Relaxed structures: TiMnSb

Films of TiMnSb were cut with (001), (010) or (100) faces. Each has the bulk's composition, and bare surfaces. Indices refer to the conventional cell of the ordered crystal (Pnma). The in-plane lattice was held at the bulk's, and all atoms relaxed.

TiMnSb (Pnma), spin-polarized, relaxed in PBEsol:
{"group": "Pnma", "cell": {"a": 6.686, "b": 3.81, "c": 7.801}, "sites": [["Mn", "4c", 0.1215, 0.25, 0.4346], ["Sb", "4c", 0.2347, 0.25, 0.1183], ["Ti", "4c", 0.048, 0.25, 0.8007]]}

TiMnSb (Pnma), spin-polarized, relaxed in r2SCAN+rVV10 (doubtful):
{"group": "Pnma", "cell": {"a": 6.808, "b": 3.953, "c": 8.037}, "sites": [["Mn", "4c", 0.1226, 0.25, 0.4294], ["Sb", "4c", 0.2196, 0.25, 0.1097], ["Ti", "4c", 0.0581, 0.25, 0.7835]]}

The (001) surface of TiMnSb (Pnma), 11.7 Å film, spin-polarized, relaxed in r2SCAN (doubtful):
18
Lattice="6.8578 0 0 0 3.9877 0 0 0 23.9103" pbc="T T F"
Sb 5.657 0.997 6.456
Ti 3.726 2.991 7.006
Mn 1.453 0.997 7.182
Mn 6.028 2.991 8.29
Ti 3.945 0.997 9.057
Sb 1.805 2.991 9.056
Ti 0.391 0.997 10.464
Sb 5.218 2.991 10.849
Mn 2.543 2.991 11.561
Mn 4.315 0.997 12.349
Sb 1.64 0.997 13.061
Ti 6.467 2.991 13.446
Sb 5.053 0.997 14.854
Ti 2.913 2.991 14.854
Mn 0.83 0.997 15.62
Mn 5.405 2.991 16.728
Ti 3.132 0.997 16.905
Sb 1.201 2.991 17.454

The (001) surface of TiMnSb (Pnma), 11.7 Å film, spin-polarized, relaxed in PBEsol:
18
Lattice="6.6846 0 0 0 3.8114 0 0 0 23.9103" pbc="T T F"
Sb 5.608 0.953 6.511
Ti 3.677 2.859 7.138
Mn 1.455 0.953 7.263
Mn 5.561 2.859 8.361
Sb 1.565 2.859 9.081
Ti 3.673 0.953 9.29
Ti 0.303 0.953 10.655
Sb 4.993 2.859 10.875
Mn 2.468 2.859 11.508
Mn 4.217 0.953 12.403
Sb 1.691 0.953 13.035
Ti 6.382 2.859 13.256
Ti 3.011 2.859 14.62
Sb 5.12 0.953 14.829
Mn 1.124 0.953 15.549
Mn 5.23 2.859 16.647
Ti 3.008 0.953 16.772
Sb 1.076 2.859 17.399

The (001) surface of TiMnSb (Pnma), 11.7 Å film, spin-polarized, relaxed in r2SCAN+rVV10 (doubtful):
18
Lattice="6.8055 0 0 0 3.9573 0 0 0 23.9103" pbc="T T F"
Sb 5.447 0.989 6.53
Ti 3.545 2.968 6.903
Mn 1.262 0.989 7.249
Mn 6.039 2.968 8.329
Sb 1.818 2.968 9.029
Ti 3.895 0.989 9.104
Ti 0.409 0.989 10.452
Sb 5.184 2.968 10.858
Mn 2.531 2.968 11.539
Mn 4.275 0.989 12.371
Sb 1.622 0.989 13.052
Ti 6.397 2.968 13.459
Ti 2.911 2.968 14.806
Sb 4.987 0.989 14.881
Mn 0.767 0.989 15.581
Mn 5.543 2.968 16.661
Ti 3.26 0.989 17.007
Sb 1.359 2.968 17.38

The (010) surface of TiMnSb (Pnma), 7.6 Å film, spin-polarized, relaxed in r2SCAN (doubtful):
24
Lattice="8.05 0 0 0 6.8578 0 0 0 18.7177" pbc="T T F"
Sb 4.857 1.84 6.109
Sb 7.218 5.269 6.109
Mn 7.475 2.537 6.456
Mn 4.6 5.966 6.456
Ti 2.374 3.019 6.723
Ti 1.651 6.448 6.723
Ti 6.348 0.345 8.23
Ti 5.727 3.774 8.23
Mn 3.453 0.862 8.278
Mn 0.572 4.291 8.278
Sb 0.87 1.541 8.498
Sb 3.155 4.97 8.498
Sb 4.895 1.888 10.22
Sb 7.18 5.317 10.22
Mn 7.478 2.567 10.44
Mn 4.597 5.996 10.44
Ti 2.323 3.084 10.488
Ti 1.702 6.513 10.488
Ti 6.399 0.41 11.995
Ti 5.676 3.839 11.995
Mn 3.45 0.891 12.262
Mn 0.575 4.32 12.262
Sb 0.832 1.589 12.608
Sb 3.193 5.018 12.608

The (010) surface of TiMnSb (Pnma), 7.6 Å film, spin-polarized, relaxed in PBEsol (doubtful):
24
Lattice="7.7985 0 0 0 6.6846 0 0 0 18.7177" pbc="T T F"
Sb 4.761 1.733 6.1
Sb 6.937 5.075 6.1
Mn 7.267 2.481 6.644
Mn 4.431 5.824 6.644
Ti 2.391 2.966 6.883
Ti 1.508 6.309 6.883
Ti 6.231 0.279 8.152
Mn 3.296 0.872 8.176
Ti 5.467 3.622 8.152
Mn 0.603 4.215 8.176
Sb 0.842 1.599 8.643
Sb 3.057 4.942 8.643
Sb 4.741 1.743 10.075
Sb 6.957 5.085 10.075
Mn 7.196 2.47 10.542
Mn 4.502 5.812 10.542
Ti 2.332 3.063 10.566
Ti 1.567 6.405 10.566
Ti 6.291 0.376 11.834
Ti 5.407 3.718 11.834
Mn 3.367 0.861 12.073
Mn 0.532 4.203 12.073
Sb 0.862 1.609 12.617
Sb 3.037 4.952 12.617

The (010) surface of TiMnSb (Pnma), 7.6 Å film, spin-polarized, relaxed in r2SCAN+rVV10 (doubtful):
24
Lattice="8.0302 0 0 0 6.8055 0 0 0 18.7177" pbc="T T F"
Sb 4.845 1.827 6.11
Sb 7.2 5.23 6.11
Mn 7.463 2.503 6.46
Mn 4.582 5.905 6.46
Ti 2.366 3.002 6.722
Ti 1.649 6.405 6.722
Ti 6.336 0.338 8.227
Ti 5.709 3.741 8.227
Mn 3.445 0.86 8.277
Mn 0.57 4.263 8.277
Sb 0.87 1.532 8.507
Sb 3.145 4.935 8.507
Sb 4.885 1.871 10.211
Sb 7.161 5.273 10.211
Mn 7.46 2.542 10.44
Mn 4.585 5.945 10.44
Ti 2.321 3.065 10.49
Ti 1.694 6.468 10.49
Ti 6.381 0.401 11.996
Ti 5.664 3.803 11.996
Mn 3.448 0.9 12.258
Mn 0.567 4.303 12.258
Sb 0.83 1.576 12.607
Sb 3.185 4.979 12.607

The (100) surface of TiMnSb (Pnma), 13.4 Å film, spin-polarized, relaxed in r2SCAN (doubtful):
24
Lattice="3.9877 0 0 0 8.05 0 0 0 25.7314" pbc="T T F"
Ti 0.997 6.483 7.045
Sb 0.997 1.056 7.314
Sb 2.991 4.84 7.607
Mn 0.997 3.425 8.266
Mn 2.991 7.514 8.546
Ti 2.991 2.1 9.253
Ti 0.997 5.781 9.743
Mn 0.997 0.503 10.124
Sb 0.997 3.125 10.991
Sb 2.991 7.165 11.295
Mn 2.991 4.596 12.019
Ti 2.991 1.718 12.531
Ti 0.997 6.332 13.201
Mn 0.997 3.454 13.712
Sb 0.997 0.885 14.437
Sb 2.991 4.925 14.74
Mn 2.991 7.547 15.607
Ti 2.991 2.269 15.988
Ti 0.997 5.95 16.478
Mn 0.997 0.536 17.185
Mn 2.991 4.625 17.466
Sb 0.997 3.21 18.125
Sb 2.991 6.994 18.418
Ti 2.991 1.567 18.686

The (100) surface of TiMnSb (Pnma), 13.4 Å film, spin-polarized, relaxed in PBEsol (doubtful):
24
Lattice="3.8114 0 0 0 7.7985 0 0 0 25.7314" pbc="T T F"
Ti 0.953 6.122 7.136
Sb 0.953 0.921 7.376
Sb 2.859 4.377 7.631
Mn 0.953 3.14 8.553
Mn 2.859 7.06 8.57
Ti 2.859 1.87 9.32
Ti 0.953 5.403 9.786
Mn 0.953 0.408 10.101
Sb 0.953 2.904 11.114
Sb 2.859 6.866 11.231
Mn 2.859 4.392 12.079
Ti 2.859 1.509 12.578
Ti 0.953 6.289 13.154
Mn 0.953 3.406 13.653
Sb 0.953 0.932 14.5
Sb 2.859 4.894 14.617
Mn 2.859 7.39 15.63
Ti 2.859 2.395 15.945
Ti 0.953 5.929 16.411
Mn 0.953 0.738 17.162
Mn 2.859 4.658 17.178
Sb 0.953 3.422 18.1
Sb 2.859 6.877 18.356
Ti 2.859 1.677 18.595

The (100) surface of TiMnSb (Pnma), 13.4 Å film, spin-polarized, relaxed in r2SCAN+rVV10 (doubtful):
24
Lattice="3.9573 0 0 0 8.0302 0 0 0 25.7314" pbc="T T F"
Ti 0.989 6.469 7.05
Sb 0.989 1.054 7.33
Sb 2.968 4.826 7.635
Mn 0.989 3.409 8.295
Mn 2.968 7.493 8.562
Ti 2.968 2.089 9.273
Ti 0.989 5.758 9.759
Mn 0.989 0.505 10.142
Sb 0.989 3.116 11.007
Sb 2.968 7.147 11.298
Mn 2.968 4.592 12.021
Ti 2.968 1.698 12.531
Ti 0.989 6.332 13.2
Mn 0.989 3.438 13.711
Sb 0.989 0.883 14.433
Sb 2.968 4.914 14.724
Mn 2.968 7.525 15.59
Ti 2.968 2.273 15.972
Ti 0.989 5.941 16.458
Mn 0.989 0.537 17.169
Mn 2.968 4.621 17.437
Sb 0.989 3.204 18.096
Sb 2.968 6.976 18.401
Ti 2.968 1.561 18.681
